Relaxed point defects in SbB3S6 (P-1)

Each is one defect in a periodic cell, named by the atoms that it adds and removes. Nearby atoms may have rearranged, and its site needn't be the most stable one. Unless it was free, the lattice is the bulk crystal's, which may come from another functional.

S in place of one Sb atom (B18S37Sb5, charge +1), loosely relaxed in r2SCAN+rVV10:
60
Lattice="-6.8749 7.4968 0.0012 1.4627 1.9123 -10.1669 -11.4464 -7.5275 0.0139" pbc="T T T"
B -14.033 -0.272 -9.863
B -8.01 -0.303 -9.898
B -1.82 -0.163 -9.888
S -0.411 0.744 -9.175
S -9.433 -1.086 -9.079
S -6.647 0.549 -9.083
S -12.681 0.647 -9.104
S -3.208 -0.884 -8.975
S -3.915 6.37 -9.016
S -7.45 4.145 -8.698
S -6.638 -3.353 -8.637
S -1.201 4.204 -8.587
Sb -5.153 3.413 -8.123
Sb -11.142 3.541 -8.147
S -10.717 -3.892 -7.953
B -9.018 -1.35 -7.362
B -0.646 0.866 -7.402
B -6.902 0.645 -7.291
B -12.879 0.737 -7.299
B -3.554 6.207 -7.244
B -9.631 6.345 -7.24
S -11.14 -5.362 -6.481
S -10.052 -2.587 -6.447
S -11.917 1.965 -6.386
S -7.868 -0.526 -6.264
S -1.575 -0.169 -6.262
S -6.028 1.902 -6.346
S -4.521 4.984 -6.322
S -10.548 5.103 -6.309
S -13.852 -0.359 -6.225
S -9.088 2.213 -3.977
S -15.24 2.239 -3.901
S -3.097 2.263 -3.854
S -6.942 4.356 -3.855
S -6.167 -3.151 -3.81
S -12.371 -3.149 -3.844
S -11.042 -0.082 -3.803
S -5.759 7.508 -3.743
S -5.082 0.029 -3.614
B -7.89 3.098 -2.965
B -13.273 -4.405 -2.909
B -7.131 -4.399 -2.917
B -10.065 1.141 -2.899
B -16.205 1.165 -2.806
B -4.016 1.18 -2.737
Sb -11.781 -1.607 -2.003
Sb -6.41 5.86 -1.989
Sb -5.689 -1.668 -1.912
S -9.412 -2.263 -1.538
S -15.471 -2.24 -1.511
S -10.141 5.313 -1.519
S -12.701 -4.714 -1.205
S -13.537 2.801 -1.188
S -7.44 2.809 -1.227
S -10.268 1.268 -1.096
S -16.364 1.257 -0.998
S -4.064 1.269 -0.906
B -14.943 2.106 -0.277
B -8.857 2.106 -0.346
B -2.602 2.097 -0.289

B in place of one S atom (B19S35Sb6, charge +1), loosely relaxed in r2SCAN+rVV10:
60
Lattice="-6.8749 7.4968 0.0012 1.4627 1.9123 -10.1669 -11.4464 -7.5275 0.0139" pbc="T T T"
B -7.699 -0.561 -9.864
B -14.063 -0.175 -9.884
B -1.922 -0.197 -9.852
S -0.471 0.592 -9.126
S -12.684 0.735 -9.114
S -6.621 0.7 -9.083
S -4.014 6.599 -9.03
S -3.35 -0.842 -8.927
S -6.998 -3.33 -8.805
B -7.893 -1.719 -8.693
S -1.398 4.109 -8.602
S -7.544 4.155 -8.621
Sb -10.489 -4.027 -8.195
Sb -5.143 3.555 -8.197
Sb -11.204 3.629 -8.048
B -0.628 0.707 -7.322
B -12.899 0.8 -7.314
B -3.6 6.335 -7.284
B -8.593 -1.5 -7.204
B -2.863 -1.129 -7.209
B -6.754 0.737 -7.249
S -11.076 -5.612 -6.422
S -9.955 -2.382 -6.448
S -11.97 2.048 -6.363
S -5.815 2.002 -6.379
S -4.564 5.111 -6.367
S -10.751 5.172 -6.257
S -1.588 -0.368 -6.216
S -13.853 -0.298 -6.25
S -7.829 -0.226 -6.149
S -15.219 2.216 -4.05
S -2.988 2.229 -3.884
S -9.256 2.282 -3.885
S -5.668 7.35 -3.907
S -6.265 -3.088 -3.842
S -6.944 4.24 -3.839
S -12.234 -3.22 -3.74
S -11.12 -0.094 -3.685
S -5.016 0.002 -3.728
B -7.201 -4.373 -2.998
B -16.201 1.096 -3.023
B -7.989 3.09 -2.901
B -13.238 -4.426 -2.847
B -10.188 1.166 -2.801
B -4.016 1.195 -2.815
Sb -6.416 5.849 -2.073
Sb -5.734 -1.57 -1.961
Sb -11.73 -1.687 -1.894
S -9.347 -2.297 -1.489
S -15.467 -2.183 -1.521
S -10.247 5.265 -1.488
S -16.489 1.25 -1.227
S -13.659 2.818 -1.239
S -7.558 2.836 -1.156
S -12.844 -4.682 -1.087
S -10.376 1.272 -0.996
S -4.242 1.319 -1.017
B -15.119 2.109 -0.495
B -8.973 2.135 -0.265
B -2.829 2.129 -0.248

B in place of one S atom (B19S35Sb6, charge +3), loosely relaxed in r2SCAN+rVV10:
60
Lattice="-6.8749 7.4968 0.0012 1.4627 1.9123 -10.1669 -11.4464 -7.5275 0.0139" pbc="T T T"
B -13.953 -0.149 -9.916
B -1.997 -0.138 -9.769
B -7.889 -0.491 -9.639
S -0.469 0.567 -9.085
S -12.522 0.67 -9.146
S -3.961 6.721 -9.074
S -7.284 1.088 -9.041
S -3.434 -0.716 -8.798
S -6.958 -3.418 -8.705
S -1.478 4.079 -8.67
S -7.672 4.274 -8.714
B -7.715 -1.806 -8.58
Sb -10.582 -4.044 -8.265
Sb -5.249 3.727 -8.19
Sb -10.958 3.584 -7.978
B -15.036 -1.075 -7.308
B -0.609 0.731 -7.282
B -12.748 0.758 -7.347
B -6.859 0.888 -7.271
B -8.59 -1.464 -7.169
B -2.83 -1.101 -7.13
S -10.08 -2.204 -6.619
S -11.077 -5.547 -6.403
S -11.729 1.932 -6.379
S -5.862 2.092 -6.416
S -4.666 5.3 -6.417
S -13.8 -0.248 -6.276
S -7.499 -0.432 -6.162
S -1.52 -0.365 -6.158
S -10.603 5.098 -6.18
S -8.867 2.001 -3.993
S -3.029 2.213 -3.953
S -15.284 2.269 -3.956
S -6.808 4.211 -3.873
S -5.686 7.387 -3.895
S -12.263 -3.26 -3.815
S -6.256 -3.127 -3.783
S -10.759 -0.317 -3.817
S -5.036 -0.036 -3.767
B -16.207 1.082 -2.956
B -7.814 3.03 -2.953
B -13.284 -4.466 -2.903
B -7.231 -4.364 -2.91
B -9.94 1.025 -2.918
B -4.075 1.196 -2.877
Sb -11.911 -1.596 -2.083
Sb -6.335 5.834 -2.098
Sb -5.792 -1.531 -1.947
S -15.377 -2.198 -1.553
S -10.326 5.302 -1.403
S -10.364 1.294 -1.172
S -7.582 2.941 -1.155
S -12.902 -4.716 -1.142
S -9.925 -2.887 -1.065
S -16.43 1.093 -1.143
S -4.353 1.38 -1.091
S -13.713 2.867 -1.14
B -15.133 2.058 -0.424
B -9.031 2.212 -0.369
B -2.906 2.117 -0.323

B in place of one S atom (B19S35Sb6, charge -1), loosely relaxed in r2SCAN+rVV10:
60
Lattice="-6.8749 7.4968 0.0012 1.4627 1.9123 -10.1669 -11.4464 -7.5275 0.0139" pbc="T T T"
B -7.953 -0.287 -10.072
B -14.075 -0.242 -9.808
B -1.863 -0.224 -9.838
S -6.566 0.655 -9.274
S -12.611 0.518 -9.074
S -0.469 0.653 -9.1
S -3.253 -0.969 -8.954
B -8.937 -0.781 -8.955
S -4.048 6.597 -8.933
S -1.465 4.06 -8.667
S -7.435 4.164 -8.657
S -6.56 -3.32 -8.59
Sb -11.101 3.414 -8.185
Sb -5.077 3.48 -8.19
Sb -10.5 -3.847 -8.102
B -9.246 -1.1 -7.453
B -6.834 0.755 -7.495
B -12.823 0.665 -7.275
B -0.651 0.768 -7.295
B -9.647 6.233 -7.227
B -3.584 6.267 -7.207
S -8.052 -0.074 -6.462
S -5.738 1.847 -6.505
S -11.146 -5.534 -6.368
S -10.273 -2.183 -6.406
S -11.843 1.885 -6.394
S -10.525 4.937 -6.333
S -4.523 5.009 -6.318
S -13.825 -0.382 -6.191
S -1.599 -0.338 -6.222
S -15.19 2.152 -3.885
S -3.002 2.22 -3.925
S -9.197 2.326 -3.911
S -6.126 -3.237 -3.849
S -12.407 -3.11 -3.775
S -4.934 -0.103 -3.81
S -6.959 4.377 -3.811
S -11.203 0.044 -3.7
S -5.797 7.511 -3.662
B -13.296 -4.378 -2.873
B -3.994 1.128 -2.886
B -13.986 3.065 -2.911
B -7.941 3.141 -2.922
B -16.2 1.159 -2.759
B -10.149 1.214 -2.844
Sb -5.655 -1.667 -2.016
Sb -11.676 -1.631 -1.898
Sb -6.453 5.875 -1.922
S -9.358 -2.35 -1.735
S -15.52 -2.219 -1.453
S -10.155 5.254 -1.482
S -13.545 2.837 -1.166
S -7.458 2.822 -1.203
S -12.867 -4.683 -1.126
S -4.224 1.243 -1.09
S -16.365 1.304 -0.956
S -10.262 1.259 -1.031
B -8.862 2.117 -0.292
B -2.84 2.089 -0.301
B -14.939 2.152 -0.229

B in place of one S atom (B19S35Sb6, charge -3), loosely relaxed in r2SCAN+rVV10:
60
Lattice="-6.8749 7.4968 0.0012 1.4627 1.9123 -10.1669 -11.4464 -7.5275 0.0139" pbc="T T T"
B -7.884 -0.361 -9.973
B -1.876 -0.161 -9.939
B -14.038 -0.26 -9.778
S -0.44 0.648 -9.262
B -9.229 -0.916 -9.21
S -6.554 0.658 -9.184
S -3.251 -0.902 -9.007
S -12.674 0.655 -9.023
S -1.235 4.3 -8.878
S -4.013 6.587 -8.908
Sb -10.08 -3.083 -8.752
S -6.561 -3.289 -8.695
S -7.403 4.183 -8.543
Sb -11.105 3.529 -8.13
Sb -5.048 3.526 -8.145
B -9.331 -0.799 -7.562
B -0.43 0.764 -7.41
B -6.868 0.865 -7.425
B -9.632 6.359 -7.27
B -12.838 0.757 -7.217
B -3.545 6.306 -7.177
S -10.713 -5.715 -6.668
S -10.337 -1.982 -6.589
S -8.184 0.151 -6.459
S -5.708 1.896 -6.447
S -1.501 -0.292 -6.332
S -11.889 2 -6.329
S -4.468 5.034 -6.285
S -10.616 5.139 -6.336
S -13.777 -0.367 -6.152
S -15.223 2.202 -3.965
S -6.219 -3.153 -3.882
S -3.157 2.135 -3.889
S -9.3 2.346 -3.79
S -6.95 4.289 -3.769
S -5.375 0.037 -3.737
S -5.651 7.381 -3.75
S -11.516 0.204 -3.463
S -12.246 -3.465 -3.308
B -13.99 3.058 -2.984
B -16.115 1.082 -2.864
B -4.233 1.121 -2.856
B -1.773 2.69 -2.829
B -8.008 3.128 -2.846
B -10.342 1.246 -2.736
Sb -5.804 -1.655 -1.977
Sb -6.352 5.829 -1.943
S -9.262 -2.252 -1.647
S -10.272 5.335 -1.59
S -15.417 -2.329 -1.415
S -1.281 1.708 -1.35
S -13.472 2.797 -1.261
Sb -11.629 -2.062 -1.089
S -16.228 1.184 -1.05
S -7.544 2.904 -1.106
S -4.414 1.271 -1.049
S -10.306 1.284 -0.884
B -2.813 1.791 -0.367
B -14.857 2.113 -0.33
B -8.915 2.148 -0.189

B in place of one S atom (B19S35Sb6, charge +2, atomic moments summing to 0.7 μB), loosely relaxed in r2SCAN+rVV10:
60
Lattice="-6.8749 7.4968 0.0012 1.4627 1.9123 -10.1669 -11.4464 -7.5275 0.0139" pbc="T T T"
B -13.993 -0.165 -9.901
B -2.025 -0.139 -9.774
B -7.829 -0.557 -9.684
S -0.516 0.592 -9.091
S -12.553 0.652 -9.138
S -7.262 1.036 -9.077
S -3.996 6.716 -9.043
S -3.457 -0.729 -8.805
S -6.912 -3.465 -8.722
S -7.659 4.298 -8.707
B -7.713 -1.836 -8.589
S -1.463 4.094 -8.643
Sb -10.55 -4.028 -8.266
Sb -5.242 3.699 -8.206
Sb -10.978 3.573 -8.001
B -12.763 0.745 -7.339
B -0.637 0.739 -7.286
B -6.88 0.853 -7.294
B -3.589 6.42 -7.303
B -8.569 -1.521 -7.181
B -2.856 -1.114 -7.136
S -10.044 -2.27 -6.574
S -11.09 -5.556 -6.409
S -11.75 1.923 -6.37
S -5.9 2.08 -6.443
S -4.627 5.235 -6.406
S -13.798 -0.272 -6.265
S -7.547 -0.421 -6.159
S -1.548 -0.37 -6.174
S -10.641 5.087 -6.199
S -8.94 2.085 -3.993
S -15.265 2.261 -3.966
S -3.022 2.253 -3.931
S -6.832 4.245 -3.865
S -5.671 7.38 -3.896
S -12.28 -3.199 -3.792
S -6.286 -3.086 -3.793
S -10.748 -0.297 -3.807
S -5.018 -0.003 -3.758
B -16.185 1.072 -2.966
B -7.849 3.069 -2.957
B -13.282 -4.411 -2.883
B -7.223 -4.354 -2.925
B -9.964 1.06 -2.916
B -4.052 1.22 -2.858
Sb -6.372 5.851 -2.078
Sb -11.841 -1.588 -2.011
Sb -5.798 -1.516 -1.964
S -15.421 -2.205 -1.536
S -10.359 5.285 -1.408
S -9.808 -2.857 -1.175
S -16.392 1.088 -1.153
S -10.349 1.309 -1.158
S -13.68 2.856 -1.164
S -7.576 2.948 -1.165
S -12.894 -4.686 -1.127
S -4.318 1.368 -1.066
B -15.086 2.039 -0.432
B -9.023 2.234 -0.357
B -2.883 2.131 -0.294

Sb in place of one S atom (B18S35Sb7, charge -1), loosely relaxed in r2SCAN+rVV10:
60
Lattice="-6.8749 7.4968 0.0012 1.4627 1.9123 -10.1669 -11.4464 -7.5275 0.0139" pbc="T T T"
B -7.841 -0.11 -9.986
B -1.888 -0.271 -9.898
B -14.112 -0.189 -9.812
S -6.341 0.692 -9.369
S -0.543 0.66 -9.161
S -12.605 0.512 -9.105
S -3.264 -1.042 -9.012
S -9.193 -0.79 -9.006
S -4.122 6.826 -8.88
S -6.662 -3.47 -8.654
S -7.379 4.037 -8.561
S -1.625 4.053 -8.631
Sb -4.867 3.72 -8.32
Sb -11.151 3.468 -8.221
Sb -10.504 -3.848 -8.004
B -6.374 0.824 -7.555
B -8.716 -0.964 -7.258
B -12.751 0.658 -7.3
B -0.696 0.721 -7.347
B -9.693 6.213 -7.269
B -15.021 -1.138 -7.183
S -5.118 1.844 -6.738
S -7.431 -0.033 -6.398
S -11.749 1.867 -6.436
S 0.215 1.937 -6.407
S -10.669 4.988 -6.367
S -1.597 -0.435 -6.275
S -4.557 5.136 -6.345
S -13.707 -0.418 -6.204
Sb -9.792 -2.287 -5.898
S -6.199 -3.305 -3.899
S -4.924 -0.15 -3.851
S -15.281 2.109 -3.945
S -3.022 2.186 -3.904
S -9.245 2.198 -3.835
S -7.006 4.261 -3.784
S -12.433 -3.156 -3.701
S -5.861 7.433 -3.718
S -11.419 0.104 -3.574
B -14.07 3.007 -2.963
B -4.02 1.077 -2.886
B -8.003 3.065 -2.859
B -13.362 -4.42 -2.803
B -16.289 1.111 -2.824
B -10.267 1.199 -2.723
Sb -5.667 -1.719 -2.085
Sb -11.821 -1.654 -1.865
Sb -6.528 5.838 -1.94
S -9.403 -2.157 -1.636
S -15.584 -2.244 -1.451
S -10.177 5.192 -1.545
S -13.643 2.775 -1.214
S -12.988 -4.696 -1.054
S -4.3 1.163 -1.101
S -7.536 2.809 -1.126
S -9.614 -6.219 -1.028
S -10.354 1.272 -0.916
B -15.03 2.059 -0.295
B -8.909 2.073 -0.189
B -2.976 2.061 -0.242

Sb in place of one B atom (B17S36Sb7, charge +2), loosely relaxed in r2SCAN+rVV10:
60
Lattice="-6.8749 7.4968 0.0012 1.4627 1.9123 -10.1669 -11.4464 -7.5275 0.0139" pbc="T T T"
B -6.63 -3.324 -10.134
B -14.007 0.122 -10.112
B -7.899 -0.145 -9.895
B -8.505 7.248 -9.786
S -12.683 1.034 -9.356
S -3.791 6.576 -9.389
S -6.472 0.665 -9.147
S -7.097 8.1 -9.055
S -9.333 -0.818 -9
S -3.104 -0.875 -8.941
S -7.393 4.165 -8.84
S -1.555 3.895 -8.476
S -6.45 -3.069 -8.377
Sb -5.038 3.549 -8.302
Sb -10.96 3.629 -8.154
Sb -10.532 -3.813 -8.056
B -3.484 6.37 -7.589
B -12.766 0.864 -7.534
B -6.696 0.816 -7.348
B -0.465 0.806 -7.257
B -8.949 -1.056 -7.237
B -9.533 6.344 -7.193
S -13.727 -0.307 -6.552
S -4.592 5.306 -6.637
S -11.702 1.901 -6.534
S -5.714 2.047 -6.46
S -10.887 -5.542 -6.331
S -10.013 -2.192 -6.293
S -10.388 5.057 -6.262
S -7.697 -0.222 -6.25
S -1.527 -0.183 -6.195
S -9.365 2.149 -4.066
S -7.127 4.207 -4.003
S -14.996 1.922 -3.948
S -5.982 -3.517 -3.758
S -11.327 -0.124 -3.753
S -3.166 2.213 -3.789
S -12.338 -3.337 -3.677
S -4.903 -0.248 -3.736
S -6.914 7.626 -3.353
B -8.023 2.856 -3.149
B -10.272 1.066 -2.925
B -4.04 1.012 -2.758
B -13.876 2.814 -2.823
B -1.992 3.106 -2.751
Sb -16.275 0.595 -2.441
Sb -5.521 -1.857 -1.991
Sb -7.131 5.461 -1.963
Sb -11.751 -1.717 -1.917
S -15.601 -1.714 -1.821
S -9.327 -2.192 -1.54
S -7.417 2.481 -1.468
S -9.924 5.084 -1.437
S -10.352 1.219 -1.115
S -4.206 0.954 -0.951
S -13.539 2.609 -1.046
S -13.213 -4.48 -0.933
S -9.783 -5.734 -0.452
B -8.864 1.986 -0.457
B -2.992 2.006 -0.121

Sb in place of one B atom (B17S36Sb7, charge +1, atomic moments summing to 0.7 μB), loosely relaxed in r2SCAN+rVV10:
60
Lattice="-6.8749 7.4968 0.0012 1.4627 1.9123 -10.1669 -11.4464 -7.5275 0.0139" pbc="T T T"
B -1.795 -0.182 -9.908
B -14.151 -0.193 -9.82
B -7.96 -0.16 -9.835
S -0.402 0.691 -9.165
S -6.515 0.646 -9.113
S -12.79 0.745 -9.104
S -3.199 -0.93 -9.037
S -4.103 6.582 -8.977
S -9.391 -0.811 -8.928
S -6.634 -3.111 -8.69
S -7.465 4.099 -8.607
S -1.319 4.18 -8.62
Sb -5.075 3.549 -8.175
Sb -10.378 -3.881 -8.14
Sb -11.214 3.628 -8.145
B -0.602 0.812 -7.363
B -2.817 -1.121 -7.273
B -6.672 0.733 -7.311
B -12.981 0.864 -7.295
B -8.926 -1.125 -7.201
B -3.672 6.346 -7.231
S -11.004 -5.561 -6.428
S -5.612 1.894 -6.423
S -12.066 2.097 -6.371
S -9.918 -2.336 -6.291
S -1.65 -0.18 -6.277
S -4.619 5.101 -6.323
S -10.67 5.183 -6.33
S -13.902 -0.294 -6.235
S -7.66 -0.312 -6.215
S -8.437 -4.944 -4.126
S -9.275 2.088 -3.879
S -3.068 2.268 -3.89
S -6.845 3.894 -3.885
S -5.943 7.149 -3.909
S -12.257 -3.249 -3.797
S -6.174 -3.004 -3.837
S -5.08 0.046 -3.67
S -11.358 -0.053 -3.632
B -7.173 -4.277 -3.05
Sb -15.27 0.398 -2.983
B -13.244 -4.467 -2.894
B -7.943 2.807 -2.925
B -10.275 1.09 -2.751
B -4.044 1.218 -2.788
Sb -6.522 5.551 -2.126
Sb -11.804 -1.778 -1.901
Sb -5.634 -1.601 -1.921
S -10.115 5.291 -1.551
S -15.549 -2.34 -1.465
S -9.391 -2.196 -1.476
S -13.561 2.734 -1.329
S -12.778 -4.768 -1.164
S -7.503 2.586 -1.182
S -16.402 1.26 -0.958
S -4.197 1.317 -0.981
S -10.399 1.212 -0.945
B -2.757 2.124 -0.258
B -14.99 2.151 -0.312
B -8.94 2.003 -0.243
